Relaxed structures: amorphous Ge49Sb19Te32

A learned potential made each cell by melting and quenching, and DFT then relaxed it at 0 K.

A cell of the glass, with its volume free (Ge47Sb18Te31), relaxed in r2SCAN+rVV10:
96
Lattice="14.0735 0 0 0 14.0735 0 0 0 14.0735" pbc="T T T"
Te 7.726 1.498 0.315
Ge 13.791 9.388 0.376
Sb 6.038 10.104 0.557
Ge 2.488 6.352 0.756
Te 12.427 5.431 1.114
Sb 9.667 3.423 1.174
Ge 11.239 13.179 1.299
Ge 3.592 10.673 1.636
Sb 4.786 5.35 1.732
Ge 13.637 1.617 1.847
Ge 3.867 2.722 1.918
Te 0.566 13.236 1.94
Te 9.073 11.952 2.208
Ge 8.926 7.314 2.404
Sb 4.405 13.179 2.646
Ge 1.5 3.043 2.728
Ge 13.505 8.745 2.701
Ge 1.477 7.289 2.792
Ge 11.555 7.216 2.883
Te 5.901 7.982 2.981
Te 11.263 1.39 3.054
Ge 3.365 8.83 3.322
Te 8.46 4.79 3.61
Te 5.524 1.874 3.78
Ge 1.693 5.173 4.014
Ge 0.24 10.752 3.966
Sb 6.081 11.487 4.32
Sb 2.055 13.218 4.461
Ge 9.817 11.571 4.674
Ge 10.734 3.817 4.762
Ge 1.678 1.828 4.877
Ge 12.064 5.916 4.942
Sb 4.165 5.107 5.116
Te 9.227 9.076 5.131
Te 12.396 12.388 5.096
Te 8.809 1.251 5.568
Ge 7.942 12.888 5.645
Ge 0.094 4.998 5.829
Ge 3.113 9.247 5.807
Te 13.564 2.438 6.217
Te 0.459 9.135 6.23
Sb 4.122 11.733 6.371
Ge 3.132 2.996 6.462
Sb 4.821 1.049 6.785
Te 7.228 6.526 6.934
Ge 3.397 7.053 6.936
Te 11.355 7.511 6.946
Ge 7.316 9.346 7.164
Ge 13.252 11.237 7.41
Te 10.493 3.881 7.474
Sb 6.622 3.092 7.596
Ge 1.288 5.989 7.796
Ge 9.669 1.435 8.097
Te 8.099 12.197 8.12
Te 1.223 12.694 8.316
Ge 2.451 3.939 8.627
Ge 5.186 6.729 8.625
Ge 11.157 10.326 8.622
Ge 5.467 12.456 8.619
Te 11.941 0.318 8.781
Ge 9.195 6.033 8.818
Ge 13.188 6.774 8.761
Ge 4.86 4.366 9.235
Te 3.943 0.609 9.716
Sb 7.619 1.672 9.849
Te 8.367 8.931 9.778
Sb 2.104 10.403 9.876
Ge 4.797 10.588 10.046
Ge 11.091 12.314 10.217
Sb 1.512 2.127 10.342
Te 12.838 8.967 10.335
Te 12.654 4.74 10.351
Ge 5.878 8.411 10.414
Te 8.267 4.262 10.752
Sb 2.602 6.749 10.872
Ge 4.517 4.785 11.622
Te 8.907 12.726 11.624
Sb 10.79 7.537 11.931
Ge 0.393 5.737 11.971
Te 13.051 12.444 11.96
Sb 2.226 12.179 12.146
Te 5.214 11.973 12.328
Ge 3.011 3.008 12.355
Te 11.109 2.336 12.586
Ge 5.469 8.152 12.907
Ge 3.044 8.055 13.127
Sb 13.696 1.486 13.259
Ge 13.042 7.261 13.328
Ge 5.945 5.808 13.442
Ge 9.856 0.209 13.547
Te 9.954 9.55 13.775
Te 3.915 1.06 13.894
Sb 1.161 4.083 13.888
Te 8.586 5.883 13.891
Ge 2.007 10.141 13.873
Ge 12.071 11.114 14.05

A cell of the glass, with its volume free (Ge51Sb20Te33), relaxed in r2SCAN+rVV10:
104
Lattice="14.585 0 0 0 14.585 0 0 0 14.585" pbc="T T T"
Sb 11.652 9.028 0.103
Ge 11.175 0.484 0.163
Ge 6.401 14.235 0.177
Te 3.524 9.005 0.279
Te 10.088 2.921 0.371
Te 14.488 8.98 0.538
Te 7.855 9.604 0.732
Ge 13.99 12.518 0.938
Te 1.037 4.518 1.099
Te 4.645 3.069 1.23
Te 11.855 5.998 1.181
Te 13.71 0.517 1.535
Ge 3.264 11.315 1.528
Te 6.219 6.074 1.561
Sb 7.273 1.601 1.824
Ge 5.312 12.678 1.78
Ge 14.277 6.571 1.974
Sb 2.67 1.281 2.116
Te 9.565 14.147 2.219
Sb 8.89 7.517 2.443
Ge 4.386 7.718 2.389
Sb 10.732 9.806 2.689
Ge 14.523 10.7 2.658
Ge 7.046 11.158 2.711
Ge 4.192 14.15 3.436
Ge 2.21 10.582 3.672
Sb 12.757 13.472 3.875
Te 2.943 6.309 4.008
Ge 6.287 0.678 4.148
Ge 0.637 7.723 4.126
Te 5.422 9.489 4.121
Ge 12.863 9.523 4.202
Ge 9.001 11.729 4.234
Sb 10.989 1.135 4.269
Ge 12.881 4.242 4.33
Ge 2.467 12.835 4.719
Sb 0.725 2.226 4.808
Ge 7.609 8.115 4.753
Te 10.378 5.459 4.863
Ge 0.371 14.208 5.235
Ge 7.601 13.566 5.313
Te 6.441 2.894 5.585
Ge 11.971 7.503 5.698
Te 14.244 6.002 6.027
Ge 8.729 9.885 6.013
Te 11.985 11.36 5.995
Ge 9.382 0.353 6.261
Te 12.915 2.519 6.448
Te 6.722 6.276 6.412
Ge 3.728 12.85 6.863
Sb 2.644 2.664 6.962
Sb 0.954 9.643 7.125
Ge 8.477 2.428 7.219
Ge 6.183 12.87 7.213
Ge 10.217 8.394 7.366
Sb 10.381 4.312 7.629
Sb 5.102 8.808 7.725
Ge 7.093 10.591 7.73
Ge 0.091 14.072 7.706
Ge 13.924 11.655 7.816
Ge 2.524 0.17 7.862
Te 10.653 13.568 8.058
Ge 8.723 6.429 8.175
Sb 3.201 10.828 8.532
Te 2.547 6.305 8.776
Sb 0.798 3.382 9.133
Ge 0.401 7.905 9.186
Ge 6.587 14.173 9.297
Ge 7.341 1.979 9.4
Te 5.558 4.017 9.443
Ge 13.807 1.16 9.464
Ge 10.648 9.526 9.515
Ge 8.452 10.795 9.806
Sb 13.019 5.99 9.899
Ge 8.792 13.234 9.916
Te 11.412 2.146 10.024
Te 12.785 10.971 10.097
Ge 2.968 0.284 10.222
Ge 7.171 6.119 10.187
Ge 5.628 8.095 10.226
Sb 1.22 12.891 10.555
Ge 3.39 7.381 11.016
Ge 2.406 2.498 11.126
Ge 4.927 13.724 11.08
Te 11.019 7.569 11.204
Te 1.375 9.027 11.389
Sb 3.593 11.427 11.452
Te 6.746 10.001 11.637
Te 8.324 2.227 11.858
Sb 9.955 14.507 11.942
Sb 13.807 14.471 11.863
Te 0.069 5.757 12.192
Sb 4.757 3.223 12.357
Te 7.981 5.618 12.611
Ge 0.854 1.721 12.883
Ge 4.857 0.553 13.09
Te 3.601 5.932 13.16
Ge 11.668 4.496 13.464
Te 8.203 12.757 13.605
Ge 14.062 3.649 13.741
Ge 6.06 7.287 13.669
Te 12.113 11.862 13.879
Ge 2.595 0.41 14.171
Te 1.771 12.413 14.157

A cell of the glass, with its volume free (Ge47Sb18Te31), relaxed in r2SCAN+rVV10:
96
Lattice="14.1607 0 0 0 14.1607 0 0 0 14.1607" pbc="T T T"
Sb 7.293 13.72 0.002
Ge 9.182 11.914 0.349
Te 1.071 12.419 0.342
Ge 9.047 1.543 0.511
Ge 5.466 2.813 0.535
Ge 8.57 9.504 0.483
Te 3.959 4.88 1.239
Ge 4.315 0.797 1.406
Ge 8.205 5.625 1.383
Sb 5.967 9.314 1.359
Ge 11.303 0.84 1.535
Ge 10.593 6.323 1.517
Sb 2.679 10.296 1.523
Ge 7.629 3.233 1.647
Te 0.053 9.192 1.731
Sb 10.517 8.869 2.278
Te 0.552 1.872 2.361
Te 10.439 12.643 2.524
Sb 5.956 13.129 2.452
Sb 6.521 7.035 2.958
Te 0.208 5.119 3.242
Ge 2.927 1.402 3.298
Ge 11.744 5.117 3.414
Ge 0.343 7.669 3.836
Te 10.992 2.699 3.997
Ge 6.935 2.877 4.047
Ge 8.505 8.382 4.039
Ge 2.415 11.598 3.952
Te 3.079 7.634 4.087
Te 13.939 11.751 4.055
Te 4.287 3.376 4.467
Sb 7.364 0.278 4.685
Sb 7.726 10.837 4.732
Ge 3.093 13.774 4.972
Te 12.466 8.668 5.339
Ge 11.331 6.366 5.525
Ge 3.237 9.85 5.467
Ge 8.256 4.14 5.837
Ge 8.919 6.647 5.753
Sb 5.03 6.034 6.196
Ge 5.58 10.183 6.249
Ge 5.16 0.108 6.293
Te 11.09 13.414 6.346
Te 0.731 2.378 6.44
Ge 13.61 12.59 6.485
Ge 10.298 2.807 6.62
Ge 1.453 14.023 6.815
Sb 9.67 10.982 6.966
Te 0.802 6.854 7.297
Ge 1.707 9.319 7.416
Te 11.945 4.787 7.542
Ge 6.053 8.142 7.534
Ge 5.478 12.2 7.649
Ge 2.991 5.576 7.838
Te 6.536 4.176 7.907
Te 8.565 7.715 8.146
Ge 4.907 1.917 8.214
Ge 2.547 3.173 8.225
Te 8.325 0.79 8.325
Te 13.804 10.68 8.269
Ge 7.793 12.363 8.401
Ge 13.067 2.051 8.77
Sb 2.376 0.006 9.363
Ge 2.968 9.647 9.451
Ge 3.842 11.9 9.492
Ge 10.146 5.055 9.732
Ge 4.968 8.297 9.692
Te 13.784 13.907 9.949
Te 3.892 5.997 10.295
Te 10.822 12.231 10.307
Te 0.767 3.4 10.356
Ge 5.067 1.011 10.725
Sb 0.493 6.44 10.727
Ge 7.507 0.578 10.895
Te 11.703 6.924 10.942
Sb 11.168 2.797 10.974
Sb 8.096 12.07 11.036
Te 7.386 4.477 11.572
Te 1.811 9.138 11.73
Ge 5.976 9.158 11.746
Te 4.967 11.645 11.888
Ge 0.205 11.326 12.005
Sb 8.602 8.529 12.123
Ge 8.863 2.225 12.231
Ge 5.093 3.022 12.211
Ge 11.075 12.077 12.905
Sb 2.661 4.046 13.061
Te 12.426 9.868 13.176
Te 12.483 0.048 13.375
Sb 2.935 0.097 13.396
Ge 7.346 6.447 13.366
Te 11.935 3.584 13.556
Te 0.677 6.212 13.597
Ge 12.104 6.191 13.573
Sb 4.859 7.534 13.566
Ge 0.946 1.985 13.808

A cell of the glass, with its volume free (Ge51Sb20Te33), relaxed in r2SCAN+rVV10:
104
Lattice="14.56 0 0 0 14.56 0 0 0 14.56" pbc="T T T"
Ge 0.325 13.877 0.431
Ge 1.934 7.317 0.52
Te 1.053 3.43 0.568
Te 7.191 7.165 0.736
Sb 9.862 13.746 0.728
Ge 5.666 9.348 1.018
Te 3.928 13.123 1.078
Te 13.182 11.79 1.548
Ge 7.838 12.195 1.534
Te 7.397 1.417 1.852
Sb 9.81 8.231 2.104
Te 13.083 6.353 2.275
Te 11.078 2.499 2.373
Te 1.835 10.331 2.505
Ge 6.067 13.745 2.533
Te 5.804 4.274 2.808
Ge 2.33 6.641 2.852
Ge 11.275 13.074 2.926
Ge 1.9 4.213 3.049
Ge 8.33 10.317 3.078
Te 0.359 0.85 3.19
Ge 4.754 6.846 3.398
Ge 5.963 9.23 3.503
Ge 12.354 0.616 3.669
Ge 9.197 0.968 3.81
Ge 3.83 2.906 4.033
Ge 0.289 7.278 4.127
Ge 4.368 0.369 4.187
Sb 4.009 11.051 4.239
Sb 12.123 4.591 4.318
Te 11.731 9.308 4.303
Ge 10.148 11.41 4.478
Ge 0.281 12.934 4.509
Sb 0.125 3.361 4.969
Sb 0.504 9.843 4.989
Ge 6.962 4.367 5.234
Ge 2.678 13.345 5.192
Te 8.192 6.704 5.606
Te 9.02 2.848 5.749
Te 6.681 11.567 5.756
Te 3.861 6.514 5.898
Te 6.102 0.707 6.123
Ge 4.647 4.038 6.213
Te 12.144 1.07 6.269
Te 14.175 6.004 6.3
Sb 3.026 9.694 6.626
Ge 13.818 13.604 6.742
Ge 10.098 11.744 6.945
Sb 11.211 8.129 7.087
Sb 6.597 9.204 7.298
Te 2.935 12.392 7.624
Te 1.935 1.825 7.654
Ge 5.915 13.052 7.898
Ge 9.217 9.689 7.992
Ge 12.331 12.054 7.999
Te 8.799 13.812 7.961
Sb 8.257 5.28 8.127
Sb 13.444 9.639 8.265
Ge 0.186 0.202 8.709
Ge 4.828 3.832 8.724
Sb 6.834 2.123 8.993
Sb 12.173 4.569 9.285
Te 5.834 6.218 9.251
Sb 10.533 2.218 9.44
Te 1.65 5.57 9.491
Sb 10.273 6.685 9.678
Te 6.125 10.609 9.847
Ge 2.669 3.163 9.853
Te 4.717 0.438 9.963
Ge 12.748 0.886 10.002
Ge 9.463 12.907 10.338
Ge 11.939 13.118 10.258
Ge 8.739 10.541 10.365
Te 2.026 9.65 10.65
Sb 1.717 13.799 10.741
Sb 12.317 9.266 10.935
Te 7.51 3.569 11.55
Ge 0.453 5.826 11.744
Ge 1.658 1.742 11.755
Ge 12.982 4.424 11.808
Ge 0.062 8.272 11.849
Ge 13.77 2.053 11.902
Ge 9.163 5.767 12.003
Te 4.773 7.741 12.113
Ge 12.872 11.696 12.059
Sb 9.787 2.071 12.284
Ge 5.662 14.438 12.323
Sb 8.373 14.103 12.443
Ge 7.435 7.557 12.711
Ge 8.416 9.819 12.756
Te 4.452 4.881 12.879
Ge 0.571 12.514 12.853
Ge 2.581 10.869 12.992
Ge 4.747 12.271 13.273
Te 11.306 5.265 13.641
Ge 1.996 5.372 13.614
Te 12.815 0.77 13.941
Te 4.951 1.953 13.917
Sb 10.695 9.139 14.007
Ge 2.346 1.214 14.099
Ge 11.372 11.731 14.128
Ge 6.764 11.086 14.197
Ge 3.617 8.902 14.279
Te 14.353 8.66 14.406

A cell of the glass, with its volume free (Ge47Sb18Te31), relaxed in r2SCAN+rVV10:
96
Lattice="14.0415 0 0 0 14.0415 0 0 0 14.0415" pbc="T T T"
Sb 2.721 11.065 0.008
Te 10.49 11.043 0.09
Sb 13.327 13.38 0.444
Te 9.598 7.178 0.748
Sb 0.494 5.208 0.806
Ge 2.325 8.518 0.809
Ge 6.68 11.105 0.836
Sb 1.897 0.308 1.272
Sb 5.907 0.932 1.483
Ge 8.055 2.519 1.576
Te 13.936 8.002 1.741
Ge 9.707 0.673 1.811
Ge 5.584 6.415 1.835
Ge 4.4 4.277 2.149
Ge 8.757 10.659 2.1
Sb 12.13 1.717 2.218
Sb 12.826 11.236 2.273
Ge 3.971 8.094 2.627
Ge 7.872 6.645 2.735
Sb 11.236 4.332 2.849
Ge 2.091 4.656 2.872
Te 5.217 11.846 2.928
Te 1.525 11.507 3.246
Ge 8.582 4.292 3.317
Sb 8.934 12.899 3.644
Ge 8.267 8.845 3.937
Sb 1.424 0.605 4.147
Te 5.023 2.611 4.097
Ge 5.491 9.468 4.092
Te 11.094 8.256 4.197
Ge 11.517 12.449 4.248
Te 2.653 6.695 4.445
Ge 12.782 0.539 4.499
Ge 0.934 3.297 4.588
Ge 0.114 7.805 4.649
Ge 13.029 4.978 4.85
Ge 6.984 4.034 5.242
Ge 1.406 9.974 5.323
Te 6.22 6.556 5.507
Te 9.53 1.784 5.67
Ge 3.885 10.022 5.944
Ge 11.333 3.729 6.356
Ge 11.711 11.372 6.433
Te 4.559 12.581 6.542
Ge 11.094 7.616 6.723
Te 2.054 3.992 6.937
Ge 12.866 0.76 7.007
Ge 0.056 11.129 7.046
Te 7.841 9.967 7.102
Ge 3.914 1.96 7.186
Te 9.579 5.517 7.249
Te 1.116 13.57 7.423
Ge 4.505 5.599 7.48
Te 13.561 7.152 7.451
Ge 7.107 12.562 7.596
Te 6.349 3.176 7.679
Ge 9.06 0.301 7.827
Ge 10.431 9.744 7.778
Te 3.697 8.425 7.997
Ge 11.261 13.23 7.958
Te 12.709 2.881 8.458
Ge 6.143 9.257 9.39
Sb 0.216 9.801 9.384
Te 6.575 6.605 9.538
Sb 9.625 2.054 9.84
Te 4.008 2.338 9.952
Ge 3.359 4.977 10.018
Te 10.933 6.173 10.098
Ge 4.078 12.087 10.077
Ge 11.916 12.666 10.246
Te 6.691 12.787 10.161
Sb 11.439 10.003 10.27
Te 0.841 4.516 10.731
Sb 0.506 12.473 10.659
Ge 1.632 1.2 11.045
Ge 8.632 6.945 11.081
Ge 0.664 7.186 11.138
Te 7.361 2.638 11.438
Te 8.248 9.561 11.526
Ge 10.726 0.337 11.641
Te 3.996 9.726 11.662
Te 3.562 13.662 12.206
Te 12.449 2.28 12.318
Ge 4.042 5.544 12.353
Te 12.34 7.299 12.398
Sb 0.053 10.942 13.037
Ge 8.019 5.862 13.176
Ge 2.041 6.691 13.22
Ge 6.139 9.264 13.18
Sb 6.898 13.315 13.376
Sb 1.499 2.568 13.519
Ge 8.771 3.553 13.454
Ge 5.826 6.797 13.49
Ge 9.56 13.496 13.694
Te 4.413 3.099 13.769
Sb 11.328 4.607 13.841

A cell of the glass, with its volume free (Ge51Sb20Te33), relaxed in r2SCAN+rVV10:
104
Lattice="14.4644 0 0 0 14.4644 0 0 0 14.4644" pbc="T T T"
Ge 12.285 6.838 0.037
Sb 4.05 12.54 0.008
Ge 1.894 3.532 0.374
Sb 8.53 13.376 0.427
Sb 4.996 9.861 0.526
Sb 10.539 4.933 0.785
Ge 5.419 1.808 0.939
Te 0.265 14.134 0.87
Sb 9.791 9.712 1.147
Ge 11.789 11.556 1.115
Te 13.89 3.626 1.188
Ge 5.991 13.896 1.256
Te 7.664 2.866 1.778
Te 11.525 1.148 2.027
Ge 2.315 13.043 2.04
Ge 1.569 7.122 2.098
Ge 13.551 7.679 2.068
Ge 2.956 9.184 2.302
Ge 10.388 13.284 2.361
Sb 3.42 2.691 2.519
Sb 5.27 5.263 2.477
Ge 13.355 10.162 2.581
Te 6.728 7.831 2.655
Ge 1.293 10.939 2.907
Sb 9.768 6.877 3.324
Sb 6.389 10.98 3.303
Ge 3.017 0.183 3.839
Te 5.624 13.78 3.909
Te 12.557 6.261 4.071
Sb 2.942 6.205 4.209
Sb 10.117 2.474 4.325
Sb 4.566 9.098 4.535
Te 13.672 13.621 4.613
Ge 12.144 10.045 4.745
Ge 6.579 4.87 4.809
Ge 9.799 12.893 4.803
Ge 9.879 9.011 4.942
Ge 9.032 4.894 5.069
Te 1.634 3.918 5.226
Ge 8.292 10.904 5.236
Te 2.048 10.499 5.447
Te 12.538 2.54 5.729
Ge 1.129 7.899 5.652
Te 8.745 0.57 5.88
Te 5.767 2.66 5.875
Ge 11.884 12.191 5.89
Sb 1.668 13.605 6.15
Te 6.292 6.841 6.541
Sb 13.068 8.473 6.722
Ge 3.63 3.746 6.929
Ge 10.408 7.886 7.093
Ge 9.817 5.5 7.38
Ge 11.798 4.009 7.741
Ge 7.831 10.797 7.724
Te 4.522 14.081 7.718
Sb 0.594 1.364 7.792
Te 2.191 7.593 8.059
Ge 4.568 5.748 8.256
Te 5.297 10.243 8.256
Te 14.226 10.611 8.299
Ge 12.005 11.979 8.39
Te 14.234 4.535 8.621
Te 8.232 13.19 8.81
Sb 3.221 1.911 8.862
Ge 9.201 9.031 8.871
Ge 14.166 7.191 8.96
Te 10.65 2.25 9.359
Te 6.35 3.739 9.396
Ge 8.486 5.297 9.567
Ge 12.105 14.194 9.619
Ge 5.347 7.949 9.848
Ge 4.927 12.485 9.939
Ge 10.848 10.421 9.956
Ge 7.807 7.601 10.282
Te 2.304 11.705 10.289
Sb 0.194 14.434 10.35
Te 2.757 4.82 10.877
Te 11.54 6.222 10.914
Ge 9.29 12.047 10.912
Ge 10.024 4.062 11.225
Ge 14.242 8.271 11.25
Sb 13.879 2.522 11.462
Ge 1.967 9.548 11.722
Sb 5.381 4.79 11.893
Ge 12.292 9.81 11.871
Te 7.592 1.376 12
Te 7.076 11.545 12.14
Te 10.956 13.784 12.074
Te 3.418 0.72 12.205
Te 4.379 8.567 12.314
Ge 1.861 2.829 12.419
Sb 13.928 5.948 12.617
Ge 8.607 7.818 12.628
Ge 5.384 2.293 12.982
Ge 0.601 12.798 13.023
Ge 12.697 11.932 13.157
Ge 10.766 2.975 13.449
Ge 10.838 8.529 13.428
Ge 12.944 1.772 13.928
Ge 7.621 9.721 13.949
Te 8.071 5.641 13.952
Te 1.048 10.282 14.099
Ge 8.937 1.517 14.326
Te 2.379 6.103 14.31
